Relaxed structures from a DFT study of Te on Si's site at the 90° Shockley partial in Si (Fd-3m)

They can include metastable forms and reference structures, such as a clean host or a free molecule. Learned potentials proposed many of the starting structures, and made any amorphous part.

The defect in the dipole's cell (Si575Te, charge +1, net moment 1 μB), relaxed in r2SCAN:
576
Lattice="18.8602 -18.9094 0.0129 21.0645 18.9094 -0.0214 0 0 15.3992" pbc="T T T"
Si 19.648 -16.148 0.027
Si 21.835 -15.348 0.025
Si 15.078 -12.981 0.021
Si 21.739 -12.993 0.016
Si 17.301 -12.195 0.022
Si 23.922 -12.169 0.012
Si 10.552 -9.868 0.023
Si 17.264 -9.831 0.015
Si 23.889 -9.831 0.006
Si 19.489 -9.049 0.012
Si 19.517 -6.689 0.01
Si 28.306 -5.982 0.011
Si 8.261 -5.885 0.014
Si 15.07 -5.895 0.006
Si 21.744 -5.901 0.004
Si 28.312 -3.652 0.006
Si 8.188 -3.511 0.003
Si 15.167 -3.529 0.004
Si 21.847 -3.542 0.002
Si 3.685 -2.758 0.026
Si 17.44 -2.754 0.002
Si 17.737 -0.405 0.01
Si 36.721 -0.419 0.01
Si 1.099 0.401 0.04
Si 20.259 2.749 0.002
Si 7.344 2.789 0.004
Si 34.021 2.754 0.015
Si 13.747 2.895 0.016
Si 29.328 3.432 0.034
Si 22.509 3.544 0.001
Si 15.955 3.606 0.005
Si 36.243 3.566 0.013
Si 29.363 5.829 0.019
Si 16.016 5.942 0.007
Si 22.618 5.902 0.002
Si 31.613 6.636 0.009
Si 18.226 6.713 0.001
Si 24.862 6.677 0.004
Si 24.894 9.044 0.004
Si 18.248 9.06 0.005
Si 13.847 9.823 0.019
Si 20.457 9.849 0
Si 27.129 9.826 0.015
Si 13.817 12.157 0.045
Si 20.425 12.204 0
Si 27.105 12.202 0.005
Si 16.01 12.946 -0.002
Si 22.634 12.994 0
Si 22.542 15.352 0
Si 18.111 16.131 0.005
Si 30.516 -2.942 0.094
Si 3.361 -0.398 0.088
Si 7.635 0.427 0.075
Si 13.35 0.613 0.262
Si 30.766 -0.67 0.403
Si 11.138 0.617 1.257
Si 11.72 -3.424 1.808
Te 33.185 -0.474 1.848
Si 10.581 2.867 1.761
Si 18.431 -12.98 1.945
Si 25.026 -12.961 1.924
Si 13.905 -12.252 1.948
Si 20.637 -12.194 1.94
Si 13.895 -9.859 1.935
Si 20.598 -9.839 1.934
Si 27.182 -9.825 1.904
Si 16.135 -9.059 1.943
Si 29.402 -9.107 1.922
Si 9.432 -9.043 1.946
Si 22.805 -9.043 1.933
Si 29.384 -6.79 1.925
Si 16.166 -6.683 1.942
Si 22.827 -6.693 1.929
Si 9.436 -6.638 1.934
Si 18.412 -5.905 1.936
Si 25.041 -5.915 1.92
Si 11.687 -5.823 1.872
Si 25.126 -3.562 1.919
Si 18.515 -3.541 1.937
Si 33.714 -3.013 1.944
Si 27.343 -2.796 1.941
Si 14.056 -2.7 1.908
Si 20.766 -2.75 1.925
Si 21.042 -0.398 1.907
Si 27.569 -0.434 1.866
Si 23.315 0.39 1.854
Si 37.743 0.425 1.935
Si 23.619 2.739 1.913
Si 4.081 2.76 1.94
Si 16.967 2.757 1.934
Si 19.193 3.549 1.93
Si 25.913 3.488 1.907
Si 6.232 3.607 1.908
Si 12.714 3.73 1.92
Si 32.731 5.793 1.935
Si 19.297 5.904 1.927
Si 25.989 5.865 1.917
Si 12.736 6.037 1.928
Si 14.95 6.74 1.931
Si 21.522 6.698 1.926
Si 8.344 6.763 1.861
Si 28.268 9.027 1.938
Si 14.953 9.068 1.941
Si 21.557 9.057 1.927
Si 23.782 9.845 1.927
Si 17.151 9.85 1.929
Si 17.119 12.195 1.93
Si 23.758 12.21 1.928
Si 19.314 12.985 1.928
Si 25.981 13.007 1.93
Si 19.223 15.336 1.927
Si 21.407 16.145 1.925
Si 21.105 18.505 1.934
Si 16.338 -16.128 1.955
Si 18.54 -15.336 1.954
Si 31.577 -6.021 2.005
Si 4.837 -3.536 1.954
Si 7.06 -2.707 1.96
Si 14.529 -0.373 2.008
Si 4.489 0.415 2.009
Si 16.746 0.403 1.957
Si 30.386 2.632 2.01
Si 32.743 3.366 1.953
Si 28.251 6.627 1.957
Si 31.506 -3.693 2.063
Si 6.8 -0.34 2.111
Si 29.768 0.332 2.269
Si 11.235 -0.342 3.463
Si 9.472 3.682 3.696
Si 26.088 -9.073 3.836
Si 26.086 -6.746 3.844
Si 12.792 -6.63 3.827
Si 28.301 -6.047 3.847
Si 21.841 -3.549 3.847
Si 24.066 -2.76 3.841
Si 10.66 -2.648 3.755
Si 24.28 -0.407 3.819
Si 26.495 0.368 3.768
Si 13.687 2.783 3.826
Si 22.522 3.541 3.839
Si 22.629 5.905 3.844
Si 9.452 6.007 3.763
Si 24.876 6.682 3.84
Si 11.645 6.771 3.85
Si 18.238 9.042 3.85
Si 24.911 9.059 3.845
Si 27.148 12.251 3.849
Si 19.657 -16.142 3.881
Si 21.842 -15.34 3.877
Si 15.086 -12.986 3.87
Si 21.739 -12.989 3.866
Si 17.307 -12.198 3.87
Si 23.93 -12.194 3.858
Si 10.55 -9.872 3.866
Si 23.889 -9.851 3.854
Si 17.269 -9.837 3.863
Si 19.493 -9.053 3.86
Si 12.777 -9.03 3.851
Si 19.52 -6.695 3.856
Si 15.053 -5.868 3.865
Si 21.742 -5.903 3.853
Si 8.323 -5.804 3.867
Si 28.316 -3.74 3.85
Si 34.831 -3.597 3.911
Si 15.126 -3.491 3.869
Si 8.312 -3.389 3.858
Si 3.661 -2.766 3.871
Si 17.419 -2.741 3.863
Si 3.346 -0.405 3.879
Si 17.72 -0.392 3.917
Si 36.752 -0.41 3.874
Si 1.117 0.409 3.864
Si 13.432 0.425 3.9
Si 19.99 0.399 3.865
Si 26.983 2.693 3.867
Si 34.035 2.749 3.873
Si 20.271 2.75 3.851
Si 7.299 2.892 3.86
Si 15.903 3.555 3.854
Si 36.252 3.564 3.858
Si 29.359 5.814 3.908
Si 15.993 5.907 3.855
Si 31.611 6.631 3.861
Si 18.208 6.691 3.85
Si 11.639 9.091 3.855
Si 13.856 9.821 3.871
Si 20.447 9.837 3.852
Si 27.151 9.859 3.854
Si 13.837 12.147 3.9
Si 20.417 12.193 3.854
Si 16.02 12.96 3.863
Si 22.624 12.985 3.851
Si 22.526 15.342 3.851
Si 18.135 16.139 3.859
Si 30.449 -2.876 4.019
Si 34.565 0.443 3.975
Si 29.327 3.411 3.964
Si 7.708 0.602 4.128
Si 29.912 -0.621 4.49
Si 9.911 0.607 5.127
Si 27.695 -0.616 5.5
Si 10.448 2.851 5.629
Si 11.709 -3.434 5.741
Si 8.359 6.747 5.713
Si 16.329 -16.141 5.812
Si 18.532 -15.344 5.809
Si 18.426 -12.987 5.799
Si 25.026 -12.944 5.797
Si 13.948 -12.198 5.793
Si 20.633 -12.201 5.794
Si 13.918 -9.824 5.776
Si 20.591 -9.846 5.788
Si 27.194 -9.83 5.756
Si 22.798 -9.057 5.779
Si 29.4 -9.067 5.789
Si 9.43 -9.048 5.791
Si 16.153 -9.043 5.785
Si 16.18 -6.677 5.779
Si 22.814 -6.711 5.778
Si 29.394 -6.745 5.794
Si 9.434 -6.647 5.788
Si 31.599 -6.003 5.836
Si 18.423 -5.902 5.78
Si 25.025 -5.943 5.77
Si 11.681 -5.831 5.765
Si 4.822 -3.552 5.787
Si 25.083 -3.608 5.769
Si 18.527 -3.544 5.777
Si 27.293 -2.896 5.756
Si 33.704 -2.793 5.806
Si 7.03 -2.709 5.775
Si 14.016 -2.694 5.817
Si 20.776 -2.749 5.774
Si 21.053 -0.399 5.785
Si 33.448 -0.431 5.785
Si 4.324 0.409 5.833
Si 16.587 0.409 5.842
Si 23.288 0.406 5.763
Si 37.801 0.42 5.793
Si 4.085 2.773 5.79
Si 16.955 2.751 5.781
Si 23.597 2.754 5.773
Si 19.188 3.542 5.772
Si 25.872 3.527 5.771
Si 32.866 3.524 5.809
Si 6.241 3.63 5.804
Si 12.661 3.583 5.753
Si 12.705 5.928 5.759
Si 19.295 5.901 5.774
Si 25.972 5.893 5.775
Si 32.789 5.894 5.786
Si 14.916 6.697 5.779
Si 21.523 6.689 5.771
Si 28.229 6.661 5.802
Si 14.937 9.038 5.792
Si 21.556 9.049 5.774
Si 28.259 9.047 5.785
Si 17.143 9.82 5.775
Si 23.782 9.833 5.773
Si 17.123 12.164 5.778
Si 23.753 12.197 5.773
Si 19.313 12.982 5.78
Si 25.974 12.993 5.773
Si 19.23 15.337 5.788
Si 21.417 16.146 5.782
Si 21.174 18.514 5.794
Si 31.578 -3.681 5.885
Si 6.532 -0.375 5.888
Si 14.265 -0.333 5.946
Si 30.644 2.684 5.875
Si 31.245 0.376 6.132
Si 9.815 -0.374 7.312
Si 26.759 0.333 7.51
Si 10.409 -2.682 7.599
Si 24.44 -0.41 7.624
Si 9.467 3.674 7.588
Si 9.443 5.997 7.639
Si 19.659 -16.145 7.735
Si 21.843 -15.343 7.729
Si 15.078 -12.989 7.724
Si 21.746 -12.987 7.718
Si 17.3 -12.196 7.723
Si 23.929 -12.159 7.714
Si 10.55 -9.859 7.72
Si 17.264 -9.832 7.716
Si 23.9 -9.818 7.707
Si 12.786 -9.048 7.702
Si 19.49 -9.048 7.712
Si 26.107 -9.039 7.681
Si 12.814 -6.664 7.677
Si 19.517 -6.689 7.71
Si 26.124 -6.7 7.693
Si 8.26 -5.884 7.712
Si 15.069 -5.893 7.706
Si 21.744 -5.9 7.704
Si 28.337 -5.934 7.713
Si 28.378 -3.589 7.716
Si 34.815 -3.635 7.699
Si 8.186 -3.511 7.702
Si 15.166 -3.528 7.703
Si 21.846 -3.541 7.702
Si 3.687 -2.759 7.73
Si 17.438 -2.753 7.702
Si 24.08 -2.752 7.689
Si 17.735 -0.404 7.71
Si 36.742 -0.41 7.695
Si 19.972 0.402 7.69
Si 34.531 0.377 7.669
Si 27.023 2.692 7.654
Si 34.027 2.713 7.732
Si 7.343 2.789 7.704
Si 20.258 2.751 7.702
Si 13.746 2.894 7.714
Si 29.332 3.436 7.729
Si 22.508 3.545 7.699
Si 15.954 3.606 7.703
Si 36.237 3.557 7.72
Si 29.363 5.832 7.714
Si 16.016 5.942 7.704
Si 22.617 5.903 7.701
Si 11.648 6.737 7.679
Si 18.226 6.714 7.7
Si 24.862 6.677 7.703
Si 31.609 6.651 7.705
Si 24.893 9.044 7.703
Si 11.643 9.059 7.685
Si 18.248 9.061 7.704
Si 13.849 9.821 7.719
Si 20.457 9.847 7.701
Si 27.129 9.827 7.712
Si 13.827 12.153 7.748
Si 20.426 12.202 7.705
Si 27.104 12.203 7.703
Si 16.02 12.94 7.695
Si 22.635 12.992 7.702
Si 22.544 15.349 7.707
Si 18.111 16.134 7.703
Si 30.592 -2.855 7.838
Si 3.378 -0.398 7.805
Si 1.128 0.405 7.774
Si 7.632 0.427 7.778
Si 13.349 0.612 7.961
Si 31.136 -0.609 8.322
Si 11.137 0.616 8.955
Si 33.321 -0.606 9.394
Si 11.72 -3.423 9.508
Si 10.581 2.866 9.46
Si 18.428 -12.985 9.645
Si 25.027 -12.96 9.624
Si 13.899 -12.25 9.644
Si 20.635 -12.195 9.64
Si 13.894 -9.858 9.633
Si 20.598 -9.84 9.633
Si 27.186 -9.823 9.602
Si 16.133 -9.059 9.642
Si 29.404 -9.102 9.619
Si 9.43 -9.038 9.645
Si 22.806 -9.042 9.632
Si 29.396 -6.783 9.622
Si 16.165 -6.683 9.641
Si 22.83 -6.692 9.627
Si 9.435 -6.635 9.633
Si 18.411 -5.905 9.635
Si 25.045 -5.91 9.617
Si 11.687 -5.822 9.571
Si 25.131 -3.559 9.615
Si 18.513 -3.541 9.636
Si 33.741 -2.895 9.634
Si 27.346 -2.786 9.638
Si 14.056 -2.699 9.608
Si 20.763 -2.749 9.623
Si 21.041 -0.398 9.606
Si 27.587 -0.427 9.551
Si 23.313 0.391 9.552
Si 37.718 0.405 9.647
Si 23.618 2.74 9.611
Si 4.085 2.76 9.643
Si 16.967 2.758 9.633
Si 32.732 3.392 9.636
Si 25.912 3.489 9.604
Si 6.234 3.608 9.61
Si 19.192 3.55 9.63
Si 12.714 3.728 9.619
Si 32.722 5.807 9.625
Si 19.296 5.906 9.627
Si 25.988 5.867 9.616
Si 12.737 6.035 9.627
Si 14.951 6.736 9.63
Si 21.522 6.698 9.626
Si 8.345 6.765 9.56
Si 28.267 9.031 9.636
Si 14.955 9.063 9.639
Si 21.556 9.057 9.629
Si 17.152 9.848 9.63
Si 23.782 9.844 9.628
Si 17.118 12.191 9.633
Si 23.758 12.208 9.63
Si 19.31 12.988 9.629
Si 25.982 13.005 9.631
Si 19.214 15.338 9.628
Si 21.4 16.142 9.628
Si 21.09 18.501 9.647
Si 16.333 -16.144 9.656
Si 18.533 -15.341 9.655
Si 31.588 -6.021 9.707
Si 4.838 -3.538 9.657
Si 7.061 -2.708 9.662
Si 14.529 -0.372 9.708
Si 4.497 0.415 9.723
Si 16.745 0.404 9.658
Si 30.38 2.651 9.713
Si 28.248 6.632 9.652
Si 31.572 -3.698 9.765
Si 6.804 -0.341 9.818
Si 29.782 0.347 9.949
Si 11.236 -0.342 11.163
Si 34.247 0.341 11.402
Si 9.473 3.68 11.396
Si 26.087 -9.074 11.534
Si 12.776 -9.028 11.55
Si 26.084 -6.748 11.541
Si 12.792 -6.629 11.527
Si 28.299 -6.049 11.54
Si 21.74 -5.905 11.55
Si 28.317 -3.743 11.541
Si 21.839 -3.55 11.543
Si 24.063 -2.76 11.534
Si 10.66 -2.649 11.456
Si 24.286 -0.405 11.512
Si 36.561 -0.418 11.51
Si 26.504 0.367 11.457
Si 33.988 2.709 11.533
Si 13.687 2.783 11.526
Si 22.523 3.541 11.539
Si 36.213 3.536 11.544
Si 22.629 5.904 11.545
Si 9.452 6.004 11.462
Si 24.876 6.682 11.54
Si 11.644 6.768 11.548
Si 24.912 9.058 11.546
Si 18.103 16.146 11.55
Si 19.653 -16.145 11.579
Si 21.839 -15.342 11.577
Si 15.067 -13.007 11.564
Si 21.737 -12.992 11.565
Si 17.291 -12.211 11.566
Si 23.928 -12.196 11.558
Si 10.548 -9.867 11.565
Si 23.888 -9.853 11.553
Si 17.262 -9.846 11.561
Si 19.487 -9.059 11.558
Si 19.517 -6.7 11.554
Si 15.053 -5.868 11.564
Si 8.324 -5.806 11.569
Si 34.81 -3.61 11.585
Si 15.126 -3.491 11.569
Si 8.313 -3.391 11.559
Si 3.658 -2.768 11.573
Si 17.419 -2.74 11.563
Si 3.337 -0.408 11.585
Si 17.72 -0.391 11.618
Si 1.101 0.404 11.57
Si 13.432 0.426 11.6
Si 19.991 0.399 11.565
Si 26.978 2.696 11.566
Si 20.271 2.751 11.55
Si 7.301 2.89 11.56
Si 15.903 3.555 11.554
Si 29.353 5.829 11.606
Si 15.994 5.907 11.556
Si 31.606 6.64 11.555
Si 18.207 6.692 11.552
Si 18.236 9.043 11.553
Si 11.637 9.086 11.551
Si 13.855 9.808 11.57
Si 20.445 9.839 11.554
Si 27.151 9.858 11.555
Si 13.838 12.128 11.595
Si 20.414 12.194 11.554
Si 27.149 12.25 11.55
Si 16.013 12.957 11.565
Si 22.621 12.984 11.553
Si 22.521 15.341 11.551
Si 30.451 -2.88 11.685
Si 29.311 3.433 11.654
Si 7.714 0.602 11.83
Si 29.878 -0.626 12.127
Si 9.915 0.607 12.828
Si 27.692 -0.625 13.197
Si 10.451 2.852 13.329
Si 11.71 -3.434 13.441
Si 27.28 -2.907 13.441
Si 33.362 -0.44 13.42
Si 37.682 0.399 13.436
Si 8.358 6.742 13.411
Si 16.305 -16.148 13.495
Si 18.515 -15.354 13.501
Si 18.415 -12.995 13.494
Si 25.024 -12.948 13.496
Si 13.942 -12.202 13.487
Si 20.624 -12.208 13.491
Si 20.585 -9.852 13.485
Si 13.916 -9.827 13.473
Si 27.189 -9.836 13.454
Si 9.431 -9.051 13.495
Si 22.792 -9.062 13.477
Si 29.396 -9.077 13.485
Si 16.151 -9.045 13.483
Si 29.384 -6.757 13.488
Si 16.179 -6.678 13.478
Si 22.808 -6.716 13.475
Si 9.436 -6.648 13.49
Si 31.591 -6.022 13.523
Si 18.423 -5.904 13.479
Si 25.018 -5.949 13.465
Si 11.681 -5.832 13.466
Si 4.822 -3.554 13.486
Si 25.072 -3.612 13.462
Si 18.528 -3.545 13.476
Si 33.676 -2.796 13.483
Si 7.031 -2.711 13.475
Si 14.017 -2.694 13.518
Si 20.777 -2.75 13.472
Si 21.058 -0.4 13.483
Si 4.327 0.407 13.529
Si 16.588 0.409 13.542
Si 23.295 0.404 13.46
Si 4.085 2.771 13.488
Si 16.955 2.751 13.481
Si 23.597 2.753 13.474
Si 19.189 3.541 13.473
Si 25.871 3.527 13.472
Si 32.85 3.52 13.478
Si 6.241 3.628 13.502
Si 12.663 3.584 13.453
Si 12.705 5.928 13.459
Si 19.296 5.9 13.475
Si 25.973 5.893 13.476
Si 32.783 5.891 13.477
Si 14.917 6.695 13.481
Si 21.524 6.688 13.471
Si 28.229 6.664 13.506
Si 14.936 9.035 13.494
Si 21.556 9.048 13.474
Si 28.259 9.049 13.487
Si 17.141 9.822 13.48
Si 23.782 9.832 13.473
Si 17.117 12.167 13.477
Si 23.753 12.197 13.472
Si 19.304 12.988 13.478
Si 25.974 12.991 13.473
Si 19.216 15.345 13.473
Si 21.404 16.147 13.478
Si 21.097 18.509 13.468
Si 31.558 -3.704 13.554
Si 6.534 -0.376 13.587
Si 14.265 -0.333 13.646
Si 30.618 2.703 13.561
Si 31.167 0.388 13.755
Si 9.818 -0.374 15.012
Si 26.764 0.329 15.211
Si 34.533 0.434 15.234
Si 10.41 -2.682 15.299
Si 24.442 -0.411 15.325
Si 9.468 3.675 15.287
Si 9.443 5.997 15.339
Si 12.786 -9.052 15.401
Si 26.094 -9.059 15.38
Si 12.814 -6.666 15.377
Si 26.097 -6.727 15.392
Si 34.808 -3.617 15.372
Si 24.081 -2.754 15.389
Si 19.975 0.4 15.389
Si 27.02 2.688 15.356
Si 11.647 6.737 15.379
Si 11.641 9.059 15.384
